Relaxed structures from a DFT study of these cases:
- tricarbonyl(trimethylenemethane)ruthenium adsorbed on a full inhibitor layer of acetylacetone (enol) (bound by Hacac + OH* → C5H7O2* + H2O; 3.0 per nm²) on hydroxylated monoclinic ZrO2(-111), with 4.5 bridging OH per nm²
- the reaction O-H* + Ru(tmm)(CO)3 → O-Ru(CO)3(tmm·H)* (Ru(tmm)(CO)3 = tricarbonyl(trimethylenemethane)ruthenium) at a full inhibitor layer of acetylacetone (enol) (bound by Hacac + OH* → C5H7O2* + H2O; 3.0 per nm²) on hydroxylated monoclinic ZrO2(-111), with 4.5 bridging OH per nm²
- the reaction Ru(tmm)(CO)3 → Ru(tmm)(CO)2* + CO (Ru(tmm)(CO)3 = tricarbonyl(trimethylenemethane)ruthenium) at a full inhibitor layer of acetylacetone (enol) (bound by Hacac + OH* → C5H7O2* + H2O; 3.0 per nm²) on hydroxylated monoclinic ZrO2(-111), with 4.5 bridging OH per nm²
- the reaction [C5H7O2]* + Ru(tmm)(CO)3 → [C5H7O2]Ru(tmm)(CO)2* + CO (Ru(tmm)(CO)3 = tricarbonyl(trimethylenemethane)ruthenium) at a full inhibitor layer of acetylacetone (enol) (bound by Hacac + OH* → C5H7O2* + H2O; 3.0 per nm²) on hydroxylated monoclinic ZrO2(-111), with 4.5 bridging OH per nm²
- tricarbonyl(trimethylenemethane)ruthenium adsorbed on a full inhibitor layer of acetylacetone (enol) (bound by Hacac + OH* → C5H7O2* + H2O; 3.0 per nm²), less one molecule per cell, on hydroxylated monoclinic ZrO2(-111), with 4.5 bridging OH per nm²
- the reaction O-H* + Ru(tmm)(CO)3 → O-Ru(CO)3(tmm·H)* (Ru(tmm)(CO)3 = tricarbonyl(trimethylenemethane)ruthenium) at a full inhibitor layer of acetylacetone (enol) (bound by Hacac + OH* → C5H7O2* + H2O; 3.0 per nm²), less one molecule per cell, on hydroxylated monoclinic ZrO2(-111), with 4.5 bridging OH per nm²
- the reaction Ru(tmm)(CO)3 → Ru(tmm)(CO)2* + CO (Ru(tmm)(CO)3 = tricarbonyl(trimethylenemethane)ruthenium) at a full inhibitor layer of acetylacetone (enol) (bound by Hacac + OH* → C5H7O2* + H2O; 3.0 per nm²), less one molecule per cell, on hydroxylated monoclinic ZrO2(-111), with 4.5 bridging OH per nm²
- the reaction [C5H7O2]* + Ru(tmm)(CO)3 → [C5H7O2]Ru(tmm)(CO)2* + CO (Ru(tmm)(CO)3 = tricarbonyl(trimethylenemethane)ruthenium) at a full inhibitor layer of acetylacetone (enol) (bound by Hacac + OH* → C5H7O2* + H2O; 3.0 per nm²), less one molecule per cell, on hydroxylated monoclinic ZrO2(-111), with 4.5 bridging OH per nm²

They can include metastable forms and reference structures, such as a clean host or a free molecule. Learned potentials proposed many of the starting structures, and made any amorphous part.

A slab (C22H36O84RuZr36), relaxed in r2SCAN+rVV10 with the first 45 atoms held:
179
Lattice="11.9703 0 0 -4.9808 11.1149 0 0 0 30" pbc="T T F"
H 0.136 2.003 6.001
H 6.455 5.707 6.001
H 0.808 9.414 6
H 7.439 2.711 6.131
H 1.79 6.416 6.131
H -3.862 10.115 6.135
O -0.314 2.757 6.399
O 6.005 6.461 6.4
O 0.357 10.167 6.4
O 7.946 3.331 6.665
O 2.297 7.037 6.664
O -3.355 10.739 6.665
O 10.665 0.424 7.316
O 5.014 4.129 7.315
O -0.636 7.834 7.316
O 4.149 0.677 7.63
O 8.146 0.699 7.563
Zr 9.684 2.355 7.648
O -1.501 4.382 7.631
O 2.496 4.404 7.561
Zr 4.033 6.059 7.648
O -3.155 8.109 7.562
O 4.819 8.087 7.63
Zr -1.617 9.764 7.648
Zr 3.741 2.632 8.046
Zr -1.91 6.337 8.046
Zr 4.411 10.042 8.046
Zr 6.226 0.108 8.101
Zr 0.575 3.813 8.1
Zr 6.894 7.518 8.101
O 1.751 2.014 8.175
O 8.07 5.719 8.178
O 2.42 9.424 8.178
Zr 0.501 0.4 8.405
Zr 6.821 4.106 8.405
Zr 1.17 7.811 8.405
O 5.89 2.14 8.743
O 0.24 5.845 8.743
O 6.559 9.55 8.743
O -0.659 2.231 9.026
O 5.661 5.936 9.027
O 0.01 9.641 9.027
O 8.57 3.07 9.241
O 2.919 6.775 9.241
O -2.731 10.48 9.241
O 3.81 3.026 9.975
O -1.845 6.73 9.977
O 4.475 10.43 9.978
O 6.68 0.193 10.314
O 1.028 3.901 10.311
O 7.348 7.602 10.313
O 0.241 0.315 10.547
O 6.565 4.024 10.548
O 0.913 7.73 10.547
Zr 5.559 2.037 10.84
Zr -0.093 5.743 10.842
Zr 6.228 9.445 10.841
O 4.246 0.463 11.007
O -1.406 4.171 11.007
O 4.914 7.873 11.013
Zr -0.281 2.342 11.187
Zr 6.042 6.048 11.196
Zr 0.389 9.754 11.193
Zr 8.628 3.567 11.263
Zr 2.976 7.27 11.265
Zr -2.672 10.97 11.26
O 9.745 1.732 11.44
O 4.098 5.439 11.446
O -1.551 9.14 11.444
Zr 2.778 3.864 11.548
Zr 8.429 0.154 11.554
Zr -2.874 7.562 11.557
O 1.798 1.875 11.85
O 8.116 5.582 11.872
O 2.46 9.284 11.873
O 7.307 1.996 12.087
O 1.654 5.704 12.083
O -3.994 9.401 12.085
O 4.519 2.874 12.417
O -1.132 6.585 12.424
O 5.186 10.284 12.422
O -0.209 2.855 13.205
O 6.116 6.573 13.214
O 0.465 10.285 13.221
O -2.297 11.058 13.446
O 9.011 3.655 13.453
O 3.348 7.357 13.461
O 2.469 3.779 13.642
O 8.116 0.076 13.652
O -3.186 7.483 13.661
Zr 1.559 1.768 13.987
Zr 7.869 5.479 14.023
Zr 2.211 9.187 14.017
O 0.222 0.193 14.076
O 6.542 3.911 14.058
O 0.893 7.61 14.091
Zr 7.728 2.084 14.232
Zr 2.07 5.778 14.242
Zr -3.58 9.488 14.242
Zr 4.582 3.327 14.352
Zr -1.076 7.031 14.363
Zr 5.244 10.727 14.359
O 5.854 1.557 14.834
O 0.178 5.238 14.797
O 6.502 8.943 14.813
O 9.762 1.56 14.946
Zr -1.285 3.594 14.856
O 4.118 5.272 14.93
Zr 5.028 7.296 14.859
O -1.532 8.989 14.93
Zr -0.623 11.003 14.864
O 3.348 1.79 15.07
O -2.304 5.505 15.1
O 3.998 9.201 15.094
O 0.518 2.541 15.629
O 6.787 6.228 15.692
O 1.134 9.945 15.69
O 8.291 3.312 16.046
O 2.531 6.86 16.108
O -3.068 10.645 16.067
H 7.189 6.686 16.435
H 0.821 2.819 16.496
H 1.476 10.254 16.532
H 11.418 0.67 16.744
H 6.006 4.366 16.916
H 0.092 7.98 16.889
C 1.429 0.048 17.126
O 4.387 0.227 17.119
H 5.96 2.597 17.112
O -1.149 3.7 17.102
H 0.239 6.216 17.12
O 5.029 7.591 17.1
H 6.602 10.038 17.08
C 7.891 3.488 17.243
C 2.072 7.319 17.204
O -3.25 7.962 17.404
C 6.945 11.037 17.369
C 6.415 3.521 17.484
C 0.599 7.19 17.463
C 2.24 0.703 18.048
C 3.648 0.726 18.012
C 4.306 8.003 18.05
C 2.903 7.926 18.142
C 10.181 3.592 18.182
C 8.782 3.617 18.312
H 11.665 0.119 18.408
H 6.178 3.65 18.538
H 0.353 7.331 18.514
C -3.013 8.189 18.5
H 1.764 1.134 18.919
H 2.445 8.304 19.047
H 4.216 2.478 19.077
H 5.387 1.149 19.2
C 4.328 1.396 19.181
H 6.087 8.396 19.182
C 5.025 8.63 19.221
H 4.907 9.716 19.176
H -0.496 2.39 19.34
H 8.367 3.63 19.312
C -0.941 3.387 19.412
H -0.119 4.105 19.422
H -2.135 5.68 19.817
H 3.861 1.113 20.126
H 7.477 6.198 20.185
H 4.604 8.299 20.172
C -0.962 9.215 20.24
O 0.106 9.624 20.193
H -1.504 3.449 20.341
Ru -2.68 8.386 20.375
C -1.875 6.329 20.642
C -3.746 9.944 20.686
O -4.415 10.842 20.93
H -0.846 6.294 20.979
C 7.773 6.858 20.993
C -2.897 6.703 21.569
H 6.973 7.255 21.604
C -2.523 7.714 22.509
H -1.511 7.717 22.896
H -3.283 8.127 23.161

A slab (C15H30O81Zr36), relaxed in r2SCAN+rVV10 with the first 45 atoms held:
162
Lattice="11.9703 0 0 -4.9808 11.1149 0 0 0 27.5" pbc="T T F"
H 0.136 2.003 6.001
H 6.455 5.707 6.001
H 0.808 9.414 6
H 7.439 2.711 6.131
H 1.79 6.416 6.131
H -3.862 10.115 6.135
O -0.314 2.757 6.399
O 6.005 6.461 6.4
O 0.357 10.167 6.4
O 7.946 3.331 6.665
O 2.297 7.037 6.664
O -3.355 10.739 6.665
O 10.665 0.424 7.316
O 5.014 4.129 7.315
O -0.636 7.834 7.316
O 4.149 0.677 7.63
O 8.146 0.699 7.563
Zr 9.684 2.355 7.648
O -1.501 4.382 7.631
O 2.496 4.404 7.561
Zr 4.033 6.059 7.648
O -3.155 8.109 7.562
O 4.819 8.087 7.63
Zr -1.617 9.764 7.647
Zr 3.741 2.632 8.046
Zr -1.91 6.337 8.046
Zr 4.411 10.042 8.046
Zr 6.226 0.108 8.101
Zr 0.575 3.813 8.1
Zr 6.894 7.518 8.101
O 1.751 2.014 8.175
O 8.07 5.719 8.178
O 2.42 9.424 8.178
Zr 0.501 0.4 8.405
Zr 6.821 4.106 8.405
Zr 1.17 7.811 8.405
O 5.89 2.14 8.743
O 0.24 5.845 8.743
O 6.559 9.55 8.743
O -0.659 2.231 9.026
O 5.661 5.936 9.027
O 0.01 9.641 9.027
O 8.57 3.07 9.241
O 2.919 6.775 9.241
O -2.731 10.48 9.241
O 3.806 3.023 9.977
O -1.844 6.728 9.977
O 4.476 10.433 9.977
O 6.679 0.193 10.313
O 1.028 3.898 10.313
O 7.348 7.604 10.313
O 0.243 0.318 10.547
O 6.563 4.023 10.547
O 0.912 7.728 10.547
Zr 5.559 2.036 10.841
Zr -0.092 5.742 10.841
Zr 6.228 9.447 10.842
O 4.246 0.464 11.011
O -1.405 4.169 11.01
O 4.915 7.874 11.011
Zr -0.279 2.342 11.191
Zr 6.04 6.048 11.192
Zr 0.39 9.752 11.192
Zr 8.627 3.563 11.263
Zr 2.977 7.269 11.263
Zr -2.673 10.973 11.263
O 9.747 1.732 11.441
O 4.096 5.437 11.441
O -1.554 9.142 11.441
Zr 8.428 0.156 11.555
Zr 2.777 3.861 11.553
Zr -2.873 7.566 11.554
O 1.795 1.874 11.864
O 8.115 5.579 11.864
O 2.465 9.285 11.866
O 7.306 1.996 12.085
O 1.655 5.701 12.084
O -3.995 9.406 12.085
O 4.518 2.878 12.421
O -1.133 6.582 12.421
O 5.188 10.288 12.422
O -0.206 2.862 13.212
O 6.113 6.565 13.214
O 0.463 10.27 13.214
O 9.002 3.651 13.455
O 3.352 7.357 13.456
O -2.298 11.061 13.455
O 2.464 3.778 13.65
O 8.115 0.073 13.653
O -3.186 7.483 13.651
Zr 1.548 1.774 14.007
Zr 7.868 5.479 14.007
Zr 2.218 9.184 14.01
O 0.223 0.199 14.087
O 6.543 3.902 14.085
O 0.892 7.609 14.083
Zr 7.722 2.078 14.245
Zr 2.072 5.783 14.241
Zr -3.578 9.488 14.245
Zr 4.574 3.321 14.358
Zr -1.076 7.026 14.358
Zr 5.244 10.731 14.36
O 5.83 1.535 14.803
O 0.182 5.243 14.806
O 6.501 8.947 14.807
O 9.767 1.568 14.93
Zr -1.289 3.594 14.856
O 4.112 5.27 14.933
Zr 5.03 7.299 14.862
O -1.536 8.975 14.931
Zr -0.621 11.004 14.858
O 3.334 1.792 15.092
O -2.315 5.495 15.091
O 4.005 9.202 15.095
O 0.485 2.542 15.67
O 6.808 6.245 15.666
O 1.152 9.947 15.672
O 8.21 3.192 16.095
O 2.572 6.915 16.087
O -3.076 10.613 16.091
H 0.823 2.863 16.508
H 7.131 6.552 16.516
H 1.489 10.277 16.508
H 11.47 0.677 16.812
H 5.802 4.368 16.821
H 0.172 8.07 16.828
O 4.409 0.149 17.097
H 5.905 2.613 17.121
O -1.254 3.852 17.095
H 0.267 6.314 17.118
O 5.078 7.524 17.099
H 6.588 10.038 17.11
C 7.759 3.671 17.187
C 2.125 7.365 17.191
C -3.527 11.092 17.183
C 6.282 3.591 17.433
C 0.648 7.289 17.436
C 6.966 11.015 17.425
C 2.297 0.551 18.132
C 3.703 0.555 18.061
C 8.604 4.247 18.133
C 10.01 4.262 18.057
C 4.379 7.888 18.087
C 2.975 7.903 18.159
H 11.687 0.088 18.466
H 6.026 3.777 18.475
H 0.393 7.469 18.479
H 1.848 0.925 19.043
H 8.156 4.623 19.044
H 5.514 1.09 19.079
H -0.146 4.748 19.093
H 2.528 8.246 19.082
H 6.037 8.832 19.057
C 4.448 1.035 19.285
C -1.219 4.773 19.27
C 5.151 8.259 19.328
H -1.526 5.796 19.5
H 4.083 2.015 19.6
H 5.496 7.337 19.805
H 4.55 8.814 20.046
H 4.278 0.346 20.116
H -1.458 4.162 20.144

A slab (C15H30O81Zr36), relaxed in r2SCAN+rVV10 with the first 45 atoms held:
162
Lattice="11.9703 0 0 -4.9808 11.1149 0 0 0 27.5" pbc="T T F"
H 0.136 2.003 6.001
H 6.455 5.707 6.001
H 0.808 9.414 6
H 7.439 2.711 6.131
H 1.79 6.416 6.131
H -3.862 10.115 6.135
O -0.314 2.757 6.399
O 6.005 6.461 6.4
O 0.357 10.167 6.4
O 7.946 3.331 6.665
O 2.297 7.037 6.664
O -3.355 10.739 6.665
O 10.665 0.424 7.316
O 5.014 4.129 7.315
O -0.636 7.834 7.316
O 4.149 0.677 7.63
O 8.146 0.699 7.563
Zr 9.684 2.355 7.648
O -1.501 4.382 7.631
O 2.496 4.404 7.561
Zr 4.033 6.059 7.648
O -3.155 8.109 7.562
O 4.819 8.087 7.63
Zr -1.617 9.764 7.647
Zr 3.741 2.632 8.046
Zr -1.91 6.337 8.046
Zr 4.411 10.042 8.046
Zr 6.226 0.108 8.101
Zr 0.575 3.813 8.1
Zr 6.894 7.518 8.101
O 1.751 2.014 8.175
O 8.07 5.719 8.178
O 2.42 9.424 8.178
Zr 0.501 0.4 8.405
Zr 6.821 4.106 8.405
Zr 1.17 7.811 8.405
O 5.89 2.14 8.743
O 0.24 5.845 8.743
O 6.559 9.55 8.743
O -0.659 2.231 9.026
O 5.661 5.936 9.027
O 0.01 9.641 9.027
O 8.57 3.07 9.241
O 2.919 6.775 9.241
O -2.731 10.48 9.241
O 3.8 3.009 9.978
O -1.85 6.728 9.98
O 4.475 10.422 9.981
O 6.677 0.192 10.308
O 1.026 3.892 10.315
O 7.348 7.603 10.314
O 0.244 0.315 10.544
O 6.562 4.02 10.545
O 0.912 7.726 10.542
Zr 5.556 2.031 10.841
Zr -0.098 5.743 10.844
Zr 6.235 9.444 10.849
O 4.242 0.459 11.03
O -1.401 4.169 11.028
O 4.92 7.877 11.04
Zr -0.278 2.337 11.186
Zr 6.044 6.041 11.192
Zr 0.396 9.744 11.167
Zr 8.626 3.562 11.258
Zr 2.98 7.259 11.257
Zr -2.679 10.954 11.271
O 9.742 1.74 11.421
O 4.09 5.431 11.425
O -1.553 9.139 11.435
Zr 8.434 0.16 11.554
Zr 2.774 3.856 11.555
Zr -2.879 7.573 11.567
O 1.788 1.85 11.885
O 8.122 5.578 11.865
O 2.479 9.277 11.853
O 7.31 1.993 12.079
O 1.651 5.704 12.083
O -4 9.405 12.102
O 4.521 2.881 12.415
O -1.133 6.597 12.424
O 5.233 10.356 12.427
O -0.219 2.801 13.224
O 6.101 6.506 13.206
O 0.48 10.257 13.178
O 9.005 3.653 13.465
O 3.342 7.347 13.461
O -2.347 11.025 13.501
O 8.11 0.062 13.645
O 2.449 3.772 13.637
O -3.19 7.473 13.673
Zr 1.531 1.76 14.033
Zr 7.855 5.464 14.009
Zr 2.215 9.172 13.991
O 6.546 3.877 14.083
O 0.891 7.61 14.124
Zr 7.736 2.069 14.242
Zr 2.063 5.765 14.246
Zr -3.58 9.448 14.346
O 0.271 0.149 14.391
Zr 4.57 3.323 14.352
Zr -1.084 7.02 14.364
Zr 5.242 10.706 14.378
O 0.143 5.234 14.747
O 6.418 8.87 14.655
O 5.838 1.514 14.798
Zr 5.021 7.297 14.845
Zr -0.57 11.024 14.787
O 9.758 1.563 14.929
Zr -1.288 3.594 14.863
O 4.095 5.251 14.917
O -1.508 8.992 14.927
O 3.339 1.782 15.043
O -2.339 5.493 15.126
O 3.968 9.212 15.11
O 0.521 2.638 15.665
O 6.753 6.197 15.66
O 1.167 9.955 15.692
O 8.117 3.104 16.136
O 2.52 6.814 16.131
H 1.69 10.44 16.335
H 7.065 6.413 16.539
O -3.47 9.714 16.513
H 0.592 2.479 16.607
H 0.1 8.032 16.827
O 3.991 0.046 16.904
H 5.711 4.29 16.869
O -1.351 3.786 17.098
H 0.218 6.274 17.137
O 4.998 7.578 17.07
H 5.803 2.533 17.15
C 7.667 3.58 17.226
C 2.059 7.355 17.183
H 8.764 7.058 17.408
C 0.587 7.258 17.439
C 6.189 3.505 17.474
C -3.049 9.156 17.569
H 7.214 7.876 17.717
C 8.273 7.863 17.974
C 4.284 8.123 17.965
C -1.038 10.571 18.018
C 9.922 4.197 18.066
C 2.888 8.045 18.073
C 8.518 4.159 18.167
C -2.003 9.626 18.377
H 5.933 3.686 18.517
H 0.334 7.456 18.48
H 5.702 9.606 18.557
H 1.02 10.654 18.553
H 2.425 8.504 18.936
H 8.404 7.646 19.034
C 5.032 8.884 19.031
C 0.054 10.911 18.998
H 8.078 4.535 19.083
H -0.227 4.62 19.117
H 5.038 0.876 19.168
C -1.297 4.766 19.247
H -1.5 5.838 19.329
H -1.867 9.129 19.328
H 5.659 8.192 19.598
H 4.365 9.401 19.719
H -0.052 10.393 19.95
H -1.626 4.302 20.179

A slab (C22H36O84RuZr36), relaxed in r2SCAN+rVV10 with the first 45 atoms held:
179
Lattice="11.9703 0 0 -4.9808 11.1149 0 0 0 30" pbc="T T F"
H 0.136 2.003 6.001
H 6.455 5.707 6.001
H 0.808 9.414 6
H 7.439 2.711 6.131
H 1.79 6.416 6.131
H -3.862 10.115 6.135
O -0.314 2.757 6.399
O 6.005 6.461 6.4
O 0.357 10.167 6.4
O 7.946 3.331 6.665
O 2.297 7.037 6.664
O -3.355 10.739 6.665
O 10.665 0.424 7.316
O 5.014 4.129 7.315
O -0.636 7.834 7.316
O 4.149 0.677 7.63
O 8.146 0.699 7.563
Zr 9.684 2.355 7.648
O -1.501 4.382 7.631
O 2.496 4.404 7.561
Zr 4.033 6.059 7.648
O -3.155 8.109 7.562
O 4.819 8.087 7.63
Zr -1.617 9.764 7.648
Zr 3.741 2.632 8.046
Zr -1.91 6.337 8.046
Zr 4.411 10.042 8.046
Zr 6.226 0.108 8.101
Zr 0.575 3.813 8.1
Zr 6.894 7.518 8.101
O 1.751 2.014 8.175
O 8.07 5.719 8.178
O 2.42 9.424 8.178
Zr 0.501 0.4 8.405
Zr 6.821 4.106 8.405
Zr 1.17 7.811 8.405
O 5.89 2.14 8.743
O 0.24 5.845 8.743
O 6.559 9.55 8.743
O -0.659 2.231 9.026
O 5.661 5.936 9.027
O 0.01 9.641 9.027
O 8.57 3.07 9.241
O 2.919 6.775 9.241
O -2.731 10.48 9.241
O 3.789 3.003 9.983
O -1.843 6.731 9.973
O 4.481 10.438 9.978
O 6.674 0.194 10.305
O 1.029 3.882 10.316
O 7.349 7.607 10.314
O 0.249 0.33 10.544
O 6.558 4.016 10.546
O 0.912 7.722 10.544
Zr 5.559 2.031 10.838
Zr -0.094 5.738 10.838
Zr 6.229 9.449 10.849
O 4.237 0.467 11.027
O -1.397 4.163 11.031
O 4.918 7.878 11.018
Zr -0.274 2.341 11.199
Zr 6.039 6.039 11.183
Zr 0.392 9.745 11.164
Zr 8.628 3.556 11.266
Zr 2.983 7.256 11.251
Zr -2.685 10.989 11.289
O 9.755 1.738 11.446
O 4.088 5.422 11.427
O -1.558 9.154 11.448
Zr -2.875 7.58 11.547
Zr 8.433 0.161 11.554
Zr 2.766 3.836 11.572
O 8.128 5.572 11.847
O 2.487 9.284 11.833
O 1.748 1.869 11.948
O 7.309 1.989 12.076
O 1.652 5.685 12.082
O -3.998 9.427 12.09
O 4.509 2.877 12.419
O -1.136 6.584 12.402
O 5.23 10.346 12.43
O 6.113 6.52 13.184
O 0.487 10.265 13.163
O -0.229 2.862 13.279
O 3.361 7.349 13.426
O 8.989 3.633 13.479
O -2.352 11.061 13.521
O 8.123 0.067 13.647
O -3.182 7.486 13.64
O 2.445 3.776 13.68
Zr 7.867 5.465 13.982
O 0.893 7.611 14.025
Zr 2.233 9.164 13.964
O 6.543 3.88 14.107
Zr 1.455 1.821 14.179
Zr 2.076 5.788 14.224
Zr 7.736 2.073 14.258
Zr 4.57 3.316 14.346
Zr -1.071 7.025 14.334
Zr -3.567 9.46 14.283
O 0.247 0.174 14.375
Zr 5.224 10.706 14.391
O 6.457 8.876 14.636
O 5.805 1.506 14.726
O 0.18 5.264 14.818
Zr 5.036 7.296 14.826
Zr -0.57 11.017 14.768
Zr -1.247 3.6 14.914
O 4.112 5.28 14.897
O -1.479 8.979 14.888
O 9.727 1.575 14.995
O 3.321 1.793 15.12
O -2.328 5.505 15.058
O 3.99 9.19 15.083
O 6.79 6.241 15.615
O 1.211 9.952 15.633
O 0.357 2.593 15.874
O 2.545 6.985 16.031
O 7.956 3.019 16.223
H 1.675 10.413 16.335
H 2.69 3.706 16.379
O -3.24 9.989 16.402
H 6.979 6.174 16.554
H 5.371 4.235 16.743
H 0.167 8.183 16.698
H 1.398 4.785 16.919
O 5.929 10.39 16.888
O 4.311 0.003 16.95
H 5.576 2.464 16.995
C 11.606 0.169 17.097
C 7.361 3.649 17.149
H 0.197 6.446 17.084
C 2.091 7.443 17.126
O 5.031 7.448 17.091
O -1.688 4.234 17.222
C 2.274 4.224 17.235
H 8.681 7.276 17.229
C 5.883 3.457 17.333
H 3.12 1.716 17.417
C 0.613 7.422 17.351
H 7.196 8.213 17.358
C -2.948 9.334 17.452
H 3.027 4.917 17.622
C 8.207 8.119 17.75
Ru 0.228 1.785 17.885
C 8.042 4.524 17.998
C 9.434 4.732 18.015
C -0.837 10.515 18.045
C 2.94 7.932 18.12
C 4.341 7.851 18.071
C 10.311 1.99 18.208
C 2.48 1.956 18.253
C 1.932 3.252 18.304
C -1.903 9.655 18.327
H 5.575 3.609 18.369
H 0.356 7.67 18.379
O 9.268 1.865 18.659
H 1.18 10.402 18.721
H 7.465 4.993 18.786
H 8.191 7.887 18.813
H -1.232 6.221 18.862
H 2.49 8.277 19.041
H 0.409 4.529 19.057
H 5.753 9.074 19.109
C 0.214 10.757 19.094
H 2.645 1.393 19.165
C 0.904 3.578 19.196
C -2.005 5.526 19.185
H 5.295 0.719 19.251
C 5.104 8.222 19.318
H -1.867 9.111 19.262
C 0.299 0.862 19.49
H 5.753 7.391 19.601
H 9.18 6.067 19.709
H -1.551 4.826 19.893
H -0.008 10.268 20.042
H 0.87 3.165 20.197
H 4.448 8.47 20.15
O 0.355 0.238 20.452

A slab (C15H30O81Zr36), relaxed in r2SCAN+rVV10 with the first 45 atoms held:
162
Lattice="11.9703 0 0 -4.9808 11.1149 0 0 0 27.5" pbc="T T F"
H 0.136 2.003 6.001
H 6.455 5.707 6.001
H 0.808 9.414 6
H 7.439 2.711 6.131
H 1.79 6.416 6.131
H -3.862 10.115 6.135
O -0.314 2.757 6.399
O 6.005 6.461 6.4
O 0.357 10.167 6.4
O 7.946 3.331 6.665
O 2.297 7.037 6.664
O -3.355 10.739 6.665
O 10.665 0.424 7.316
O 5.014 4.129 7.315
O -0.636 7.834 7.316
O 4.149 0.677 7.63
O 8.146 0.699 7.563
Zr 9.684 2.355 7.648
O -1.501 4.382 7.631
O 2.496 4.404 7.561
Zr 4.033 6.059 7.648
O -3.155 8.109 7.562
O 4.819 8.087 7.63
Zr -1.617 9.764 7.647
Zr 3.741 2.632 8.046
Zr -1.91 6.337 8.046
Zr 4.411 10.042 8.046
Zr 6.226 0.108 8.101
Zr 0.575 3.813 8.1
Zr 6.894 7.518 8.101
O 1.751 2.014 8.175
O 8.07 5.719 8.178
O 2.42 9.424 8.178
Zr 0.501 0.4 8.405
Zr 6.821 4.106 8.405
Zr 1.17 7.811 8.405
O 5.89 2.14 8.743
O 0.24 5.845 8.743
O 6.559 9.55 8.743
O -0.659 2.231 9.026
O 5.661 5.936 9.027
O 0.01 9.641 9.027
O 8.57 3.07 9.241
O 2.919 6.775 9.241
O -2.731 10.48 9.241
O 3.8 3.023 9.98
O -1.845 6.717 9.981
O 4.47 10.419 9.978
O 6.676 0.187 10.316
O 1.028 3.898 10.314
O 7.347 7.601 10.308
O 0.243 0.315 10.545
O 6.562 4.021 10.542
O 0.913 7.725 10.544
Zr 5.552 2.038 10.844
Zr -0.085 5.739 10.849
Zr 6.225 9.441 10.841
O 4.249 0.464 11.027
O -1.4 4.172 11.039
O 4.912 7.869 11.03
Zr -0.276 2.336 11.191
Zr 6.046 6.039 11.167
Zr 0.391 9.747 11.186
Zr 8.63 3.554 11.256
Zr 2.971 7.249 11.272
Zr -2.675 10.972 11.258
O 9.74 1.726 11.425
O 4.098 5.434 11.435
O -1.559 9.15 11.421
Zr 8.425 0.151 11.555
Zr 2.771 3.868 11.567
Zr -2.867 7.57 11.554
O 1.802 1.873 11.865
O 8.13 5.572 11.852
O 2.457 9.26 11.885
O 7.302 1.999 12.083
O 1.65 5.7 12.102
O -3.991 9.402 12.079
O 4.518 2.892 12.424
O -1.086 6.651 12.427
O 5.19 10.291 12.415
O -0.219 2.801 13.206
O 6.131 6.553 13.178
O 0.45 10.212 13.224
O 8.992 3.642 13.461
O 3.303 7.319 13.501
O -2.296 11.063 13.465
O 8.099 0.067 13.636
O -3.191 7.471 13.645
O 2.46 3.768 13.673
Zr 1.535 1.759 14.009
Zr 7.865 5.466 13.991
Zr 2.201 9.17 14.033
O 0.226 0.171 14.083
O 6.541 3.905 14.123
Zr 7.713 2.06 14.245
Zr -3.564 9.478 14.241
Zr 2.071 5.743 14.346
Zr 4.566 3.315 14.364
Zr -1.078 7 14.378
O 0.941 7.559 14.392
Zr 5.239 10.733 14.352
O 5.794 1.53 14.747
O 0.099 5.165 14.655
Zr -1.299 3.592 14.846
Zr 5.08 7.319 14.787
O 6.508 8.924 14.798
O 9.745 1.545 14.917
O 4.142 5.287 14.927
O -1.542 8.973 14.929
Zr -0.619 11.004 14.863
O 4.009 9.191 15.043
O 3.312 1.788 15.126
O -2.351 5.507 15.11
O 0.433 2.492 15.66
O 6.817 6.249 15.692
O 1.192 10.049 15.666
O 8.174 3.112 16.129
O -3.184 10.514 16.136
H 7.342 6.733 16.335
H 0.741 2.701 16.542
O 2.182 6.009 16.513
H 1.259 9.882 16.607
H 5.752 4.326 16.826
H 11.361 0.582 16.871
O 4.662 7.457 16.904
O 4.299 0.081 17.098
H 5.872 2.568 17.136
O -1.32 3.872 17.071
H 6.473 9.94 17.15
C 7.712 3.651 17.181
C -3.633 10.988 17.226
H 2.446 3.352 17.404
C 6.24 3.553 17.437
C 6.859 10.911 17.474
C 2.603 5.45 17.568
H 0.896 4.17 17.716
C 1.956 4.156 17.972
C 9.937 4.417 17.966
C 4.614 6.866 18.018
C 3.601 0.492 18.067
C 8.541 4.341 18.072
C 2.197 0.452 18.168
C 3.651 5.918 18.375
H 5.987 3.751 18.478
H 6.673 6.981 18.546
H 6.603 11.09 18.518
H -0.613 5.895 18.565
H 8.077 4.8 18.935
H 2.088 3.938 19.032
C -1.286 5.173 19.035
C 5.704 7.209 18.999
H 1.757 0.827 19.084
H 5.422 0.907 19.122
C 4.353 1.062 19.247
H 5.686 8.284 19.19
H 4.158 2.137 19.319
H 3.788 5.419 19.326
H -0.661 4.477 19.601
H -1.953 5.689 19.724
H 5.613 6.671 19.942
H 4.016 0.609 20.181
